Relaxed structures: Fddd Sc2Te3(001) on P-4m2 AlInP2(100) [zincblende (110)]

1 cell of Sc2Te3(001) on 2 of AlInP2(100), with [1-10] along [011]; the film is strained by −2.7% and −3.2% in the plane and +1.8% along its normal. The learned potential PET-MAD placed the film on the substrate, for up to three pairs of terminations. DFT then relaxed up to 6 Å on each side of the interface, with the rest of the substrate held and the rest of the film rigid, and the same atoms of each slab alone.

The interface (10 Al, 10 In, 20 P, 16 Sc and 24 Te atoms), relaxed in r2SCAN+rVV10:
80
Lattice="3.9996 5.688 0 -3.9996 5.688 0 0 0 57.6" pbc="T T F"
P -2.005 3.937 7.167
P 1.995 3.938 7.167
In -0.006 5.266 7.749
In -0.006 10.954 7.749
P 0 1.528 9.305
P 0 7.216 9.305
Al -1.999 8.508 9.255
Al 2.001 8.508 9.255
P -1.999 4.105 11.298
P 2.001 4.105 11.298
In 0.002 5.67 11.345
In 0.002 11.358 11.345
P 0 1.55 13.313
Al -2 2.844 13.313
Al 2 2.844 13.313
P 0 7.238 13.313
In 0 0 15.313
P -2 4.138 15.313
P 2 4.138 15.313
In 0 5.688 15.313
P 0 1.55 17.313
Al -2 2.844 17.313
Al 2 2.844 17.313
P 0 7.238 17.313
In 0 0 19.313
P -2 4.138 19.313
P 2 4.138 19.313
In 0 5.688 19.313
P 0.017 1.533 21.342
Al 1.998 2.845 21.27
P -0.02 7.221 21.342
Al 1.998 8.503 21.301
P 1.997 4.297 23.15
P -2.003 4.061 23.325
In -3.919 5.713 23.403
In -0.086 5.713 23.403
Al 1.997 2.868 24.944
Al 1.996 8.327 25.234
P 0.106 1.502 25.466
P -0.113 7.188 25.466
Te 1.995 4.259 27.332
Te -2.001 4.141 27.418
Sc -2.004 6.977 27.427
Te -0.062 1.26 29.491
Sc 0.024 4.099 29.479
Te 0.051 6.961 29.492
Sc -0.034 9.786 29.451
Te -2.015 4.072 31.54
Sc -2.007 6.951 31.529
Te 2.018 4.155 31.565
Te -0.028 1.228 33.647
Te -0.001 7.001 33.647
Sc -0.011 4.113 33.674
Te -2.054 4.11 35.745
Te 2.035 4.117 35.743
Sc -2.015 6.957 35.727
Sc 1.986 6.957 35.766
Te 0.001 1.231 37.846
Sc -0.009 4.116 37.816
Te -0.03 6.999 37.846
Te 1.998 4.076 39.936
Te -2.025 4.153 39.938
Sc 1.99 6.958 39.964
Te 0.036 1.271 42.035
Sc -0.013 4.113 42.02
Te -0.056 6.954 42.036
Sc -0.014 9.799 42.053
Te 1.972 4.07 44.136
Te -2.001 4.156 44.135
Sc 1.989 6.954 44.106
Te -0.006 1.296 46.229
Te -0.019 6.933 46.23
Sc -0.012 9.802 46.168
Te -1.866 4.12 48.17
Te 1.845 4.109 48.173
Sc -2.012 6.96 48.403
Sc 1.986 6.958 48.384
Sc -0.011 9.807 49.925
Te -0.015 1.162 50.491
Te -0.013 7.071 50.49

The strained slab of Fddd Sc2Te3(001) alone (16 Sc and 24 Te atoms), relaxed in r2SCAN+rVV10:
40
Lattice="3.9996 5.688 0 -3.9996 5.688 0 0 0 38.4" pbc="T T F"
Te 1.986 3.999 7.59
Te -2.017 4.24 7.59
Sc -2.016 6.964 8.11
Sc -0.016 4.119 9.705
Sc -0.015 9.807 9.68
Te -0.151 1.268 9.889
Te 0.119 6.97 9.889
Te -2.019 4.089 11.848
Te 1.988 4.151 11.847
Sc -2.015 6.964 11.91
Te -0.03 1.235 13.955
Sc -0.013 4.119 13.982
Te -0.004 7.008 13.956
Sc -2.018 6.963 16.035
Te -2.057 4.117 16.054
Te 2.032 4.124 16.052
Sc 1.984 6.964 16.075
Sc -0.012 4.123 18.125
Te -0.001 1.237 18.154
Te -0.032 7.006 18.154
Te 1.996 4.083 20.244
Te -2.027 4.16 20.246
Sc 1.988 6.965 20.272
Te 0.034 1.277 22.343
Sc -0.015 4.12 22.328
Te -0.058 6.961 22.344
Sc -0.016 9.805 22.362
Te 1.97 4.076 24.445
Te -2.004 4.162 24.443
Sc 1.986 6.961 24.415
Te -0.008 1.303 26.537
Te -0.022 6.94 26.538
Sc -0.014 9.809 26.477
Te -1.868 4.126 28.478
Te 1.843 4.116 28.482
Sc -2.014 6.967 28.711
Sc 1.984 6.965 28.692
Sc -0.013 9.814 30.233
Te -0.017 1.169 30.799
Te -0.015 7.078 30.798

The interface (10 Al, 10 In, 20 P, 16 Sc and 24 Te atoms), relaxed in r2SCAN+rVV10:
80
Lattice="3.9996 5.688 0 -3.9996 5.688 0 0 0 57.6" pbc="T T F"
P -0.003 1.447 7.046
P -0.003 7.135 7.046
Al -2.002 8.162 7.72
Al 1.998 8.162 7.72
In 0.002 0.021 9.171
In 0.002 5.709 9.171
P -2 4.163 9.338
P 2 4.163 9.338
P 0.001 1.526 11.258
P 0.001 7.214 11.258
Al -1.999 8.517 11.315
Al 2.001 8.517 11.315
In 0 0 13.287
P -2 4.138 13.287
P 2 4.138 13.287
In 0 5.688 13.287
P 0 1.55 15.287
Al -2 2.844 15.287
Al 2 2.844 15.287
P 0 7.238 15.287
In 0 0 17.287
P -2 4.138 17.287
P 2 4.138 17.287
In 0 5.688 17.287
P 0 1.55 19.287
Al -2 2.844 19.287
Al 2 2.844 19.287
P 0 7.238 19.287
P -2.026 4.12 21.299
P 2.021 4.12 21.299
In -0.002 5.653 21.28
In 3.996 5.69 21.254
P -0.005 1.69 23.17
P -0.006 7.105 23.35
Al -1.914 8.527 23.329
Al 1.904 8.527 23.329
In -0.006 11.332 24.888
In -0.006 5.349 25.227
P -2.134 3.998 25.382
P 2.122 3.998 25.382
Te -0.012 1.257 27.504
Sc -0.009 9.675 27.456
Te -0.004 6.846 27.599
Te 1.952 3.942 29.558
Te -1.972 3.952 29.56
Sc -2.039 6.775 29.597
Sc 2.019 6.776 29.63
Sc -0.013 9.631 31.642
Te 0.018 1.149 31.707
Te -0.025 6.751 31.682
Te 1.967 3.906 33.765
Te -2.006 3.991 33.766
Sc 1.983 6.79 33.792
Sc -0.021 9.634 35.845
Te 0.03 1.107 35.862
Sc -0.019 3.947 35.885
Te -0.06 6.788 35.864
Sc 1.985 6.794 37.935
Te 1.995 3.908 37.964
Te -2.035 3.989 37.965
Te -0.007 1.066 40.055
Sc -0.015 3.947 40.082
Te -0.03 6.831 40.056
Sc 1.982 6.791 42.138
Te -2.061 3.944 42.154
Te 2.031 3.948 42.153
Sc -2.019 6.788 42.172
Sc -0.016 3.944 44.225
Te -0.033 1.06 44.255
Te -0.007 6.833 44.253
Te -2.024 3.923 46.348
Te 1.989 3.974 46.347
Sc -2.017 6.791 46.286
Te -0.16 1.099 48.292
Te 0.129 6.797 48.288
Sc -0.019 3.948 48.502
Sc -0.017 9.638 48.521
Sc -2.016 6.797 50.043
Te 1.98 3.84 50.609
Te -2.018 4.061 50.608
